Relaxed point defects in TiSi2O6 (C2/c)

Each is one defect in a periodic cell, named by the atoms that it adds and removes. Nearby atoms may have rearranged, and its site needn't be the most stable one. Unless it was free, the lattice is the bulk crystal's, which may come from another functional.

O in place of one Ti atom (O49Si16Ti7, charge -2), loosely relaxed in r2SCAN:
72
Lattice="-9.614 0 -0.0043 -1.8128 8.7321 4.9932 1.8128 8.7321 -4.9932" pbc="T T T"
O -4.358 8.763 -4.665
O -6.93 9.376 -4.236
Si -1.495 9.498 -3.774
Ti -8.255 7.89 -3.736
Si -5.404 9.508 -3.676
O -0.043 6.655 -3.6
O -4.854 11.044 -3.553
O 0.036 9.37 -3.224
O -2.499 8.735 -2.765
O -0.533 4.418 -2.3
O -0.531 13.211 -2.288
O -5.335 8.854 -2.201
O -3.019 12.555 -1.855
O -2.994 3.76 -1.848
O -7.823 8.11 -1.808
O -2.953 6.511 -1.473
O -7.744 10.793 -1.42
Si -7.189 3.574 -1.282
Si -1.447 3.554 -1.271
Ti -4.323 5.339 -1.299
Si -2.35 8.03 -1.31
Si -1.481 12.39 -1.252
Si -6.301 8.024 -1.208
Si -7.247 12.282 -1.238
Ti -4.395 14.083 -1.241
O -0.929 2.069 -1.108
O -5.724 6.503 -1.114
Ti 0.374 9.574 -1.099
O -0.98 10.879 -1.127
O -5.761 15.257 -1.019
O -0.806 8.143 -0.921
O -5.663 3.77 -0.677
O -5.697 12.495 -0.671
O -8.161 4.312 -0.224
O -3.296 8.773 -0.227
O -8.174 13.126 -0.204
O -1.422 4.202 0.211
O -1.443 13.097 0.193
O -6.285 8.621 0.286
O -3.899 5.012 0.637
O -8.716 9.526 0.662
O -3.923 13.731 0.66
O -8.979 6.438 0.867
O -3.868 10.98 1.035
O -3.871 2.298 1.088
O -1.808 6.588 1.109
O -8.689 15.36 1.116
Ti -5.266 3.459 1.24
Si -8.214 4.995 1.219
Si -2.363 5.025 1.201
Si -3.265 9.47 1.223
Ti -5.241 12.148 1.237
Si -8.143 13.85 1.231
Si -7.243 9.471 1.288
Si -2.384 13.873 1.254
O -6.593 10.96 1.456
O -6.675 5.047 1.811
O -10.105 6.732 1.754
O -1.789 9.467 1.849
O -6.595 13.723 1.809
O -4.253 8.674 2.24
O -9.112 4.262 2.306
O -9.066 13.043 2.284
O -7.247 8.774 2.739
O -9.7 8.133 3.548
O -4.816 6.529 3.59
Ti -10.892 9.559 3.612
O -9.482 10.793 3.57
Si -4.23 8.043 3.719
Si -8.145 8.056 3.876
O -2.706 8.112 4.317
O -5.191 8.854 4.731

O in place of one Ti atom (O49Si16Ti7, charge -4), loosely relaxed in r2SCAN:
72
Lattice="-9.614 0 -0.0043 -1.8128 8.7321 4.9932 1.8128 8.7321 -4.9932" pbc="T T T"
O -6.891 9.321 -4.317
Si -5.297 9.31 -3.9
Ti -8.215 7.881 -3.812
Si -1.464 9.41 -3.822
O -4.734 10.841 -3.7
O 0.07 6.558 -3.618
O 0.064 9.302 -3.243
O -2.463 8.65 -2.794
O -5.248 8.694 -2.387
O -0.514 4.348 -2.272
O -0.519 13.037 -2.313
O -7.753 8.124 -1.859
O -3.012 3.776 -1.84
O -2.998 12.399 -1.823
O -7.785 10.871 -1.52
O -2.955 6.509 -1.375
O -7.905 2.363 -1.284
Si -6.221 8.029 -1.289
Si -2.316 8.013 -1.302
Si -7.24 12.346 -1.293
Si -1.457 12.278 -1.259
Si -1.487 3.602 -1.179
Si -7.309 3.843 -1.175
Ti -4.312 5.3 -1.203
Ti -4.308 14 -1.22
O -5.706 6.511 -1.052
Ti -9.184 9.529 -1.149
O -0.968 10.763 -1.099
O -1.027 2.103 -0.953
O -5.677 15.135 -1.035
O -0.764 8.078 -0.928
O -5.743 3.82 -0.653
O -5.697 12.476 -0.671
O -3.252 8.832 -0.26
O -8.157 13.124 -0.185
O -8.121 4.819 -0.149
O -6.235 17.247 0.027
O -6.158 8.786 0.138
O -1.481 4.434 0.188
O -1.428 12.976 0.202
O -3.911 4.85 0.619
O -8.63 9.524 0.592
O -3.87 13.715 0.701
O -3.818 2.201 1.033
O -3.929 11.01 0.962
O -8.616 15.392 1.041
Ti -5.231 3.369 1.226
Si -7.151 9.497 1.219
Si -3.307 9.518 1.198
Ti -5.259 12.194 1.238
Si -8.111 13.88 1.237
Si -2.371 5.227 1.328
Si -2.324 13.791 1.276
Si -8.042 5.341 1.401
O -6.62 11.025 1.423
O -1.344 6.524 1.588
O -8.253 6.883 1.707
O -2.865 6.796 1.778
O -1.859 9.661 1.849
O -6.588 13.738 1.838
O -6.516 4.875 1.883
O -9.03 4.406 2.294
O -4.334 8.82 2.254
O -9.1 13.196 2.323
O -7.121 8.866 2.691
O -9.733 8.294 3.27
Si -8.183 7.824 3.393
O -4.763 6.473 3.545
Si -4.18 7.987 3.632
Ti -10.906 9.646 3.609
O -2.675 8.125 4.277
O -5.14 8.714 4.725

O in place of one Ti atom (O49Si16Ti7, charge -1, atomic moments summing to 0.9 μB), loosely relaxed in r2SCAN:
72
Lattice="-9.614 0 -0.0043 -1.8128 8.7321 4.9932 1.8128 8.7321 -4.9932" pbc="T T T"
O -4.405 8.72 -4.734
O -6.926 9.367 -4.296
Si -1.483 9.517 -3.784
Ti 1.348 7.873 -3.747
Si -5.403 9.503 -3.719
O -0.05 6.658 -3.64
O -4.835 11.03 -3.609
O 0.044 9.375 -3.23
O -2.51 8.764 -2.785
O -0.53 4.448 -2.299
O -0.533 13.173 -2.279
O -5.337 8.858 -2.245
O -3.019 12.534 -1.853
O -3.005 3.782 -1.835
O -7.822 8.097 -1.835
O -2.956 6.526 -1.476
O -7.729 10.743 -1.385
Si -7.192 3.618 -1.293
Si -1.464 3.642 -1.257
Ti -4.335 5.361 -1.313
Si -2.351 8.042 -1.338
Si -6.297 8.038 -1.24
Si -7.225 12.236 -1.235
Si -1.486 12.356 -1.239
Ti -4.368 14.053 -1.236
O -5.729 6.516 -1.141
Ti 0.372 9.541 -1.101
O -0.979 10.847 -1.114
O -5.78 15.204 -1.07
O -0.937 2.15 -1.045
O -0.808 8.101 -0.935
O -5.665 3.794 -0.683
O -5.68 12.468 -0.668
O -8.159 4.421 -0.258
O -3.281 8.772 -0.228
O -8.157 13.118 -0.239
O -1.416 4.351 0.2
O -1.445 13.072 0.199
O -6.27 8.639 0.251
O -3.909 5.075 0.663
O -8.726 9.47 0.667
O -3.925 13.727 0.656
O -3.837 2.328 1.073
O -8.999 6.46 1.08
O -3.871 10.986 1.052
O -8.694 15.356 1.068
Ti -5.253 3.46 1.227
Si -8.175 4.961 1.243
Si -2.396 5.051 1.243
Si -3.285 9.473 1.215
Ti -5.253 12.149 1.243
Si -8.138 13.848 1.198
Si -2.384 13.872 1.242
Si -7.235 9.467 1.259
O -1.744 6.641 1.378
O -6.612 10.964 1.449
O -6.643 5.028 1.808
O -6.594 13.731 1.794
O -1.814 9.497 1.883
O -10.104 6.473 2.039
O -4.266 8.664 2.225
O -9.07 4.147 2.27
O -9.061 13.047 2.257
O -7.214 8.745 2.703
O -9.705 8.102 3.476
O -4.818 6.528 3.601
Ti -1.364 9.664 3.646
O -9.523 10.835 3.593
Si -4.243 8.05 3.712
Si -8.11 8.005 3.811
O -2.713 8.153 4.299
O -5.196 8.873 4.72

O in place of one Ti atom (O49Si16Ti7, charge -3, atomic moments summing to 0.9 μB), loosely relaxed in r2SCAN:
72
Lattice="-9.614 0 -0.0043 -1.8128 8.7321 4.9932 1.8128 8.7321 -4.9932" pbc="T T T"
O -6.902 9.31 -4.324
Si -5.307 9.29 -3.905
Ti -8.23 7.877 -3.808
Si -1.474 9.452 -3.809
O -4.737 10.823 -3.689
O 0.04 6.58 -3.614
O 0.053 9.299 -3.248
O -2.488 8.691 -2.8
O -5.264 8.673 -2.394
O -0.512 4.367 -2.263
O -0.53 13.157 -2.257
O -7.775 8.117 -1.855
O -3.017 3.8 -1.818
O -2.986 12.411 -1.814
O -7.763 10.844 -1.503
O -2.985 6.54 -1.362
O -7.888 2.328 -1.278
Si -6.24 8.03 -1.288
Si -2.351 8.054 -1.314
Si -7.225 12.322 -1.28
Si -1.485 3.593 -1.206
Si -7.308 3.818 -1.172
Ti -4.34 5.318 -1.222
Ti -9.183 9.531 -1.151
Si -1.458 12.3 -1.233
Ti -4.285 14.006 -1.207
O -0.935 10.8 -1.139
O -1.029 2.098 -0.971
O -5.73 6.507 -1.044
O -5.646 15.134 -1.03
O -0.806 8.101 -0.902
O -5.684 12.471 -0.661
O -5.742 3.813 -0.641
O -3.274 8.877 -0.262
O -8.151 13.109 -0.185
O -8.121 4.793 -0.141
O -6.257 17.245 0.006
O -6.177 8.787 0.136
O -1.454 4.43 0.185
O -1.422 12.983 0.228
O -8.65 9.522 0.595
O -3.933 4.883 0.651
O -3.874 13.723 0.71
O -3.928 11.028 1.033
O -8.647 15.377 1.034
O -3.793 2.256 1.056
Ti -5.264 3.357 1.24
Si -7.168 9.505 1.214
Si -3.3 9.542 1.207
Ti -5.276 12.208 1.247
Si -8.132 13.869 1.235
Si -2.41 5.103 1.286
Si -2.331 13.807 1.283
Si -8.035 5.31 1.411
O -6.626 11.028 1.428
O -2.538 6.8 1.478
O -1.188 6.517 1.607
O -8.277 6.846 1.725
O -1.845 9.639 1.849
O -6.603 13.75 1.844
O -6.509 4.865 1.897
O -4.283 8.722 2.217
O -9.029 4.372 2.3
O -9.1 13.176 2.33
O -7.143 8.851 2.675
O -9.769 8.215 3.273
Si -8.195 7.795 3.378
O -4.718 6.483 3.536
Ti -10.904 9.637 3.615
Si -4.226 8.025 3.672
O -2.702 8.127 4.27
O -5.185 8.778 4.719

O in place of one Ti atom (O49Si16Ti7, charge +1, atomic moments summing to 0.8 μB), loosely relaxed in r2SCAN:
72
Lattice="-9.614 0 -0.0043 -1.8128 8.7321 4.9932 1.8128 8.7321 -4.9932" pbc="T T T"
O -4.376 8.733 -4.733
O -6.903 9.394 -4.27
Si -1.534 9.497 -3.797
Ti 1.36 7.846 -3.746
Si -5.356 9.489 -3.696
O -0.035 6.665 -3.634
O -4.84 11.027 -3.57
O 0.014 9.394 -3.225
O -2.516 8.74 -2.762
O -0.496 4.449 -2.331
O -0.494 13.026 -2.285
O -5.315 8.826 -2.233
O -3.035 12.54 -1.851
O -2.987 3.805 -1.838
O -7.83 8.149 -1.827
O -2.964 6.518 -1.412
Si -7.179 3.573 -1.271
Si -1.442 3.635 -1.335
Ti -4.356 5.361 -1.257
Si -2.394 8.033 -1.317
Ti 0.267 9.51 -1.253
O -7.778 10.809 -1.298
Si -6.3 8.04 -1.227
Si -1.519 12.318 -1.234
Si -7.259 12.358 -1.163
Ti -4.348 14.092 -1.248
O -5.757 6.512 -1.08
O -1.058 10.782 -1.113
O -5.75 15.238 -1.091
O -0.82 8.077 -0.921
O -5.665 3.799 -0.653
O -5.714 12.533 -0.66
O -8.207 4.264 -0.215
O -3.222 8.789 -0.158
O -8.208 13.172 -0.169
O -1.344 4.215 0.178
O -6.241 8.699 0.24
O -1.436 13.065 0.181
O -8.63 9.724 0.529
O -3.919 13.77 0.648
O -3.841 5.014 0.678
O -8.897 6.429 0.919
O -3.912 11.048 1.003
O -3.857 2.305 1.071
O -8.675 15.392 1.129
Ti -5.259 3.446 1.246
Si -2.331 4.877 1.236
Si -3.359 9.554 1.234
Ti -5.255 12.243 1.247
Si -2.37 13.878 1.212
Si -8.194 4.866 1.251
O -10.058 7.079 1.286
Si -7.157 9.548 1.256
Si -8.149 13.875 1.279
O -1.675 6.474 1.488
O -6.585 11.034 1.496
O -6.683 5.008 1.811
O -6.599 13.765 1.841
O -1.883 9.711 1.962
O -9.176 4.214 2.32
O -4.283 8.715 2.251
O -9.079 13.06 2.312
O -7.305 8.774 2.644
O -9.704 8.065 3.427
O -4.771 6.524 3.567
O -9.448 10.767 3.595
Si -4.224 8.05 3.717
Ti -10.785 9.511 3.746
Si -8.126 8.023 3.811
O -2.726 10.82 3.794
O -2.693 8.156 4.317
O -5.206 8.837 4.725

O in place of one Si atom (O49Si15Ti8, charge +2), loosely relaxed in r2SCAN:
72
Lattice="-9.614 0 -0.0043 -1.8128 8.7321 4.9932 1.8128 8.7321 -4.9932" pbc="T T T"
O -4.456 8.273 -4.611
O -6.891 9.255 -4.205
O -5.582 9.372 -3.772
Si -1.505 9.387 -3.778
Ti 1.29 7.68 -3.709
O -0.108 6.572 -3.543
O 0.038 9.314 -3.198
O -2.445 8.628 -2.728
O -5.358 9.046 -2.413
O -0.53 4.33 -2.26
O -0.52 13.218 -2.265
O -7.837 8.113 -1.854
O -3.035 3.724 -1.808
O -2.975 12.535 -1.849
O -2.863 6.426 -1.405
O -7.747 10.842 -1.448
Ti -4.305 5.326 -1.334
Si -6.321 8.048 -1.3
Si -2.382 7.971 -1.271
Ti 0.45 9.702 -1.285
Si -7.24 12.372 -1.27
Si -7.22 3.621 -1.239
Si -1.5 3.586 -1.214
O -5.632 6.605 -1.228
O -0.932 10.868 -1.152
Si -1.445 12.402 -1.232
O -5.697 15.191 -1.176
O -0.947 2.062 -1.06
Ti -4.301 13.983 -1.134
O -5.674 3.801 -0.666
O -0.853 8.139 -0.681
O -5.704 12.5 -0.664
O -8.224 4.465 -0.289
O -3.367 8.752 -0.253
O -8.198 13.119 -0.214
O -6.226 8.758 0.137
O -1.437 4.288 0.234
O -1.431 13.022 0.245
O -8.73 9.354 0.639
O -3.894 5.038 0.672
O -3.931 13.676 0.707
O -3.891 2.176 1.052
O -8.609 6.66 1.091
O -3.899 10.947 1.096
O -8.713 15.299 1.134
Ti -5.021 3.537 1.173
Si -8.311 5.088 1.172
Ti -10.032 7.843 1.205
Si -3.339 9.433 1.206
Si -7.203 9.467 1.241
Si -8.144 13.783 1.24
Si -2.338 5.137 1.266
Ti -5.291 12.118 1.254
Si -2.387 13.761 1.301
O -1.792 6.652 1.356
O -6.694 10.991 1.409
O -6.831 3.272 1.69
O -6.723 4.778 1.823
O -1.778 9.377 1.796
O -6.589 13.7 1.807
O -9.199 4.383 2.293
O -4.231 8.602 2.26
O -9.069 12.966 2.275
O -7.187 8.794 2.71
O -9.659 8.128 3.175
O -4.737 6.428 3.618
Si -8.127 7.96 3.733
Si -4.199 7.96 3.731
Ti -1.362 9.661 3.662
O -9.557 10.812 3.716
O -2.664 8.117 4.362
O -5.188 8.729 4.748

O in place of one Si atom (O49Si15Ti8, charge +4, atomic moments summing to 1.7 μB), loosely relaxed in r2SCAN:
72
Lattice="-9.614 0 -0.0043 -1.8128 8.7321 4.9932 1.8128 8.7321 -4.9932" pbc="T T T"
O -6.893 9.329 -4.058
Si -1.462 9.421 -3.788
Ti 1.263 7.683 -3.667
O -5.666 9.421 -3.61
O -0.092 6.543 -3.515
O 0.064 9.303 -3.194
O -2.472 8.737 -2.749
O -0.505 4.28 -2.258
O -5.407 9.057 -2.327
O -0.535 13.202 -2.28
O -2.993 12.532 -1.894
O -3.028 3.742 -1.791
O -7.873 8.091 -1.795
O -2.858 6.481 -1.485
Ti -4.256 5.377 -1.372
O -7.761 10.858 -1.402
Si -7.243 3.587 -1.262
Si -2.406 8.036 -1.309
Ti 0.45 9.706 -1.272
O -5.748 15.072 -1.278
Si -1.487 3.572 -1.201
O -5.634 6.598 -1.196
Si -6.368 8.015 -1.225
O -0.962 10.846 -1.173
Si -7.263 12.391 -1.235
Si -1.447 12.38 -1.242
Ti -4.255 13.925 -1.084
O -0.952 2.04 -1.042
O -0.878 8.162 -0.702
O -5.702 12.479 -0.667
O -5.711 3.722 -0.619
O -8.256 4.361 -0.256
O -3.395 8.762 -0.266
O -8.199 13.182 -0.199
O -1.4 4.311 0.23
O -6.225 8.778 0.168
O -1.446 13.013 0.224
O -6.058 16.836 0.232
O -3.859 5.068 0.645
O -8.749 9.363 0.652
O -3.922 13.668 0.73
O -3.756 2.242 1.008
Ti -4.898 3.571 1.096
Si -8.429 5.089 1.14
O -8.638 6.662 1.052
O -3.93 10.932 1.119
Ti -0.458 7.869 1.164
Si -3.365 9.418 1.201
Si -7.217 9.502 1.232
O -8.65 15.387 1.165
Si -2.301 5.147 1.267
Ti -5.302 12.106 1.286
Si -2.365 13.731 1.322
Si -8.133 13.845 1.256
O -1.805 6.668 1.36
O -6.74 11.026 1.443
O -6.824 3.345 1.723
O -6.762 4.739 1.753
O -1.791 9.382 1.782
O -6.571 13.729 1.807
O -9.216 4.365 2.307
O -4.219 8.564 2.263
O -9.064 13.041 2.303
O -7.135 8.758 2.668
O -9.651 8.103 3.152
Si -8.102 7.85 3.551
Ti -1.38 9.644 3.626
O -4.766 6.426 3.662
Si -4.183 7.955 3.743
O -9.562 10.778 3.659
O -2.65 8.106 4.39
O -5.177 8.742 4.747

O in place of one Si atom (O49Si15Ti8, charge -2), loosely relaxed in r2SCAN:
72
Lattice="-9.614 0 -0.0043 -1.8128 8.7321 4.9932 1.8128 8.7321 -4.9932" pbc="T T T"
O -4.181 8.599 -4.673
O -7.336 9.401 -4.384
O -5.12 9.676 -4.292
Ti -8.189 7.876 -3.813
Si -1.475 9.472 -3.757
O -0.044 6.666 -3.648
O -4.495 10.742 -3.641
O 0.011 9.315 -3.116
O -2.491 8.796 -2.721
O -0.557 4.474 -2.284
O -0.539 13.17 -2.289
O -5.039 8.48 -2.011
O -7.737 8.129 -1.868
O -3.032 3.815 -1.833
O -2.996 12.469 -1.822
Si -3.481 8.219 -1.628
O -3.268 6.612 -1.469
Si -7.264 3.649 -1.272
Si -1.488 3.632 -1.262
Ti -4.435 5.242 -1.252
O -7.712 10.782 -1.339
Si -7.229 12.297 -1.251
Ti -4.362 14.025 -1.264
O -1.032 2.103 -1.19
Si -6.292 7.875 -1.181
Ti 0.417 9.583 -1.2
Si -1.456 12.368 -1.228
O -0.908 10.865 -1.075
O -5.743 15.221 -1.074
O -5.933 6.292 -1.019
O -5.715 3.681 -0.683
O -5.684 12.485 -0.667
O -0.633 8.14 -0.593
O -8.185 4.429 -0.199
O -3.296 8.943 -0.222
O -8.179 13.113 -0.219
O -1.44 4.312 0.2
O -1.442 13.068 0.219
O -6.273 8.55 0.284
O -3.917 13.743 0.645
O -3.916 4.969 0.65
O -8.695 9.425 0.764
O -3.697 2.305 1.045
O -8.617 15.377 1.039
O -3.791 11.066 1.131
Ti -5.15 3.409 1.229
Si -2.369 5.118 1.245
O -8.635 6.624 1.193
Ti -0.469 7.859 1.167
Ti -5.23 12.189 1.238
Si -8.143 13.851 1.21
Si -8.145 5.1 1.263
Si -7.162 9.445 1.287
Si -3.269 9.528 1.259
Si -2.377 13.896 1.252
O -1.854 6.625 1.377
O -6.539 10.939 1.398
O -6.604 4.881 1.839
O -1.757 9.333 1.817
O -6.612 13.683 1.805
O -4.28 8.733 2.245
O -9.08 4.265 2.289
O -9.094 13.111 2.284
O -7.107 8.808 2.765
O -9.614 8.186 3.274
O -4.835 6.498 3.49
O -9.663 10.91 3.522
Si -4.224 7.993 3.682
Si -8.089 8.018 3.771
Ti -10.981 9.645 3.824
O -2.693 7.982 4.197
O -5.125 8.772 4.778

O in place of one Si atom (O49Si15Ti8, charge -4), loosely relaxed in r2SCAN:
72
Lattice="-9.614 0 -0.0043 -1.8128 8.7321 4.9932 1.8128 8.7321 -4.9932" pbc="T T T"
O -4.486 8.505 -4.655
O -7.212 9.388 -4.324
Ti -8.148 7.916 -3.807
Si -1.511 9.493 -3.748
O -0.001 6.658 -3.588
O -4.851 11.081 -3.23
O -0.001 9.347 -3.121
O -2.491 8.67 -2.776
O -0.554 13.181 -2.256
O -0.556 4.456 -2.232
O -5.025 8.453 -2.037
O -7.722 8.148 -1.852
O -3.003 3.755 -1.791
O -3.024 12.523 -1.729
Si -3.477 8.182 -1.639
O -3.28 6.579 -1.45
Si -7.284 3.685 -1.297
O -7.739 10.834 -1.342
O -0.942 2.029 -1.161
Si -1.445 3.534 -1.225
Ti -4.442 5.198 -1.155
Si -6.27 7.881 -1.187
Ti 0.403 9.605 -1.201
Si -7.209 12.329 -1.224
Si -1.491 12.388 -1.197
Ti -4.362 14.069 -1.225
O -0.931 10.883 -1.051
O -5.755 15.206 -1.066
O -5.925 6.303 -0.971
O -5.759 3.667 -0.675
O -0.643 8.176 -0.642
O -5.679 12.497 -0.612
O -6.798 0.928 -0.519
O -3.279 8.935 -0.238
O -8.162 13.129 -0.173
O -8.196 4.354 -0.143
O -6.215 8.613 0.245
O -1.442 4.205 0.252
O -1.432 13.071 0.264
O -3.903 5 0.657
O -8.663 9.411 0.748
O -3.91 13.752 0.716
O -8.633 6.619 1.049
O -8.564 15.425 1.027
O -3.832 2.272 1.136
Ti -0.475 7.82 1.127
O -3.779 11.04 1.147
Si -2.378 5.067 1.246
Si -8.101 13.906 1.236
Si -8.123 5.121 1.273
O -1.826 6.569 1.315
Si -7.138 9.416 1.292
Si -3.22 9.511 1.261
Ti -5.216 12.181 1.285
Si -2.363 13.898 1.308
Ti -5.417 3.316 1.351
O -6.528 10.913 1.465
O -1.712 9.299 1.801
O -6.59 13.668 1.843
O -6.587 5.044 1.854
O -4.221 8.696 2.244
O -9.066 4.359 2.348
O -9.097 13.289 2.336
O -7.065 8.627 2.686
O -9.666 7.965 3.124
O -9.788 11.069 3.205
O -4.803 6.528 3.58
Si -4.182 8.022 3.715
Si -8.142 8.039 3.762
Ti -10.706 9.596 3.866
O -2.654 7.998 4.245
O -5.111 8.833 4.761

O in place of one Si atom (O49Si15Ti8, charge +3, atomic moments summing to 0.8 μB), loosely relaxed in r2SCAN:
72
Lattice="-9.614 0 -0.0043 -1.8128 8.7321 4.9932 1.8128 8.7321 -4.9932" pbc="T T T"
O -6.926 9.334 -4.076
Si -1.491 9.41 -3.779
Ti 1.263 7.687 -3.671
O -5.684 9.428 -3.635
O -0.114 6.563 -3.517
O 0.041 9.312 -3.184
O -2.468 8.692 -2.732
O -0.517 4.3 -2.265
O -5.417 9.07 -2.339
O -0.519 13.203 -2.276
O -2.979 12.534 -1.868
O -3.031 3.738 -1.802
O -7.873 8.097 -1.804
Ti -4.287 5.353 -1.353
O -2.869 6.457 -1.447
O -7.76 10.857 -1.413
Si -7.229 3.6 -1.258
Si -6.359 8.028 -1.25
Si -2.401 8.006 -1.287
Ti 0.445 9.71 -1.271
Si -7.25 12.388 -1.255
O -5.724 15.088 -1.309
Si -1.491 3.577 -1.21
O -5.644 6.6 -1.21
Si -1.442 12.396 -1.237
O -0.943 2.05 -1.054
O -0.954 10.86 -1.147
Ti -4.249 13.929 -1.123
O -5.687 3.767 -0.663
O -0.871 8.151 -0.689
O -5.701 12.49 -0.662
O -8.242 4.408 -0.281
O -3.382 8.755 -0.25
O -8.194 13.169 -0.214
O -1.422 4.3 0.227
O -6.222 8.769 0.158
O -1.429 13.037 0.23
O -6.081 16.895 0.251
O -3.882 5.051 0.659
O -8.741 9.356 0.65
O -3.925 13.668 0.713
O -3.824 2.216 1.031
Ti -4.974 3.551 1.12
O -8.626 6.654 1.059
O -3.913 10.939 1.111
Si -8.354 5.081 1.153
Ti -0.439 7.847 1.183
Si -3.348 9.426 1.211
Si -7.209 9.489 1.228
Si -8.143 13.822 1.247
O -8.692 15.35 1.162
Si -2.323 5.138 1.264
Ti -5.295 12.112 1.272
Si -2.376 13.748 1.31
O -1.804 6.657 1.357
O -6.721 11.012 1.43
O -6.822 3.313 1.698
O -6.736 4.757 1.779
O -1.779 9.378 1.796
O -6.583 13.717 1.806
O -9.2 4.367 2.292
O -4.217 8.584 2.271
O -9.069 12.997 2.279
O -7.135 8.758 2.666
O -9.637 8.112 3.163
O -4.746 6.428 3.648
Si -8.087 7.876 3.603
Ti -1.367 9.647 3.647
Si -4.184 7.957 3.745
O -9.553 10.788 3.69
O -2.649 8.11 4.387
O -5.172 8.739 4.754

O in place of one Si atom (O49Si15Ti8, charge +1, atomic moments summing to 0.9 μB), loosely relaxed in r2SCAN:
72
Lattice="-9.614 0 -0.0043 -1.8128 8.7321 4.9932 1.8128 8.7321 -4.9932" pbc="T T T"
O -4.219 8.416 -4.717
O -7.048 9.348 -4.184
Si -1.536 9.351 -3.769
Ti 1.318 7.723 -3.71
O -5.693 9.473 -3.704
O -0.091 6.58 -3.57
O 0.001 9.297 -3.171
O -2.461 8.621 -2.69
O -0.536 4.346 -2.282
O -5.498 9.231 -2.301
O -0.52 13.164 -2.286
O -2.98 12.501 -1.875
O -3.033 3.725 -1.819
O -7.851 8.095 -1.833
O -2.849 6.417 -1.379
O -7.796 10.846 -1.41
Si -7.219 3.63 -1.255
Ti -4.316 5.345 -1.338
O -5.606 6.645 -1.264
Si -6.305 8.102 -1.322
Ti 0.429 9.672 -1.27
Si -7.247 12.361 -1.27
O -5.691 15.138 -1.287
Si -1.493 3.586 -1.234
Si -2.381 7.966 -1.236
Si -1.459 12.374 -1.243
Ti -4.319 13.968 -1.169
O -0.941 2.069 -1.075
O -0.959 10.842 -1.125
O -5.673 3.817 -0.687
O -5.707 12.476 -0.674
O -0.855 8.13 -0.646
O -8.225 4.47 -0.304
O -3.361 8.741 -0.214
O -8.184 13.155 -0.227
O -1.436 4.294 0.214
O -6.224 8.736 0.151
O -1.443 13.025 0.222
O -3.9 5.019 0.668
O -8.733 9.34 0.656
O -3.939 13.677 0.693
O -3.893 2.147 1.031
O -8.637 6.638 1.087
O -3.885 10.937 1.115
O -8.687 15.329 1.131
Ti -5.026 3.501 1.155
Si -8.313 5.075 1.166
Si -3.316 9.424 1.244
Si -7.194 9.46 1.231
Si -8.134 13.812 1.232
Si -2.342 5.121 1.26
Ti -10.037 7.84 1.264
Ti -5.278 12.113 1.251
Si -2.393 13.782 1.277
O -1.801 6.633 1.393
O -6.692 10.993 1.395
O -6.839 3.244 1.65
O -6.722 4.755 1.798
O -1.769 9.348 1.846
O -6.581 13.705 1.799
O -9.195 4.344 2.277
O -4.235 8.597 2.276
O -9.062 12.987 2.261
O -7.13 8.765 2.669
O -9.608 8.133 3.199
O -4.729 6.399 3.598
Si -4.192 7.927 3.734
Si -8.045 7.959 3.74
O -9.55 10.826 3.703
Ti -10.947 9.649 3.759
O -2.662 8.087 4.348
O -5.173 8.685 4.762

O in place of one Si atom (O49Si15Ti8, charge -1, atomic moments summing to 0.9 μB), loosely relaxed in r2SCAN:
72
Lattice="-9.614 0 -0.0043 -1.8128 8.7321 4.9932 1.8128 8.7321 -4.9932" pbc="T T T"
O -4.294 8.622 -4.669
O -7.151 9.339 -4.409
Ti -8.155 7.877 -3.823
Si -1.471 9.466 -3.758
O -0.009 6.656 -3.643
O -4.511 10.582 -3.496
O 0.031 9.336 -3.154
O -2.494 8.744 -2.755
O -0.56 4.457 -2.278
O -0.539 13.168 -2.277
O -5.035 8.448 -2.038
O -7.73 8.131 -1.882
O -3.041 3.807 -1.816
O -2.993 12.468 -1.836
Si -3.482 8.213 -1.638
O -3.261 6.601 -1.461
Si -7.306 3.664 -1.265
Ti -4.435 5.248 -1.289
O -7.705 10.77 -1.346
Si -1.491 3.628 -1.249
Si -6.291 7.875 -1.184
Ti 0.429 9.579 -1.211
Si -7.23 12.286 -1.243
Si -1.444 12.349 -1.218
Ti -4.368 14.024 -1.224
O -1.043 2.098 -1.137
O -0.92 10.84 -1.096
O -5.921 6.29 -1.008
O -5.768 15.216 -1.012
O -5.681 12.48 -0.658
O -5.766 3.657 -0.607
O -0.615 8.13 -0.615
O -8.211 4.444 -0.185
O -3.311 8.941 -0.24
O -8.185 13.084 -0.206
O -1.453 4.321 0.207
O -1.447 13.046 0.224
O -6.266 8.558 0.278
O -6.635 1.222 0.391
O -3.914 4.979 0.679
O -3.91 13.742 0.658
O -8.694 9.422 0.758
O -8.605 15.369 1.022
O -3.782 2.291 1.063
O -3.797 11.055 1.136
Ti -5.091 3.546 1.231
O -8.626 6.64 1.228
Ti -0.468 7.873 1.151
Si -3.277 9.514 1.247
Ti -5.23 12.169 1.248
Si -8.151 13.843 1.207
Si -8.161 5.109 1.28
Si -2.343 5.135 1.27
Si -7.164 9.44 1.287
Si -2.361 13.892 1.264
O -1.86 6.645 1.376
O -6.546 10.934 1.418
O -1.763 9.331 1.8
O -6.617 13.683 1.809
O -6.612 4.862 1.852
O -4.288 8.717 2.235
O -9.086 4.268 2.305
O -9.092 13.131 2.302
O -7.124 8.792 2.772
O -9.642 8.182 3.249
O -4.854 6.504 3.515
O -9.706 10.931 3.499
Si -8.13 7.974 3.72
Si -4.248 8.009 3.685
Ti -1.392 9.645 3.815
O -2.721 8.036 4.222
O -5.166 8.796 4.764
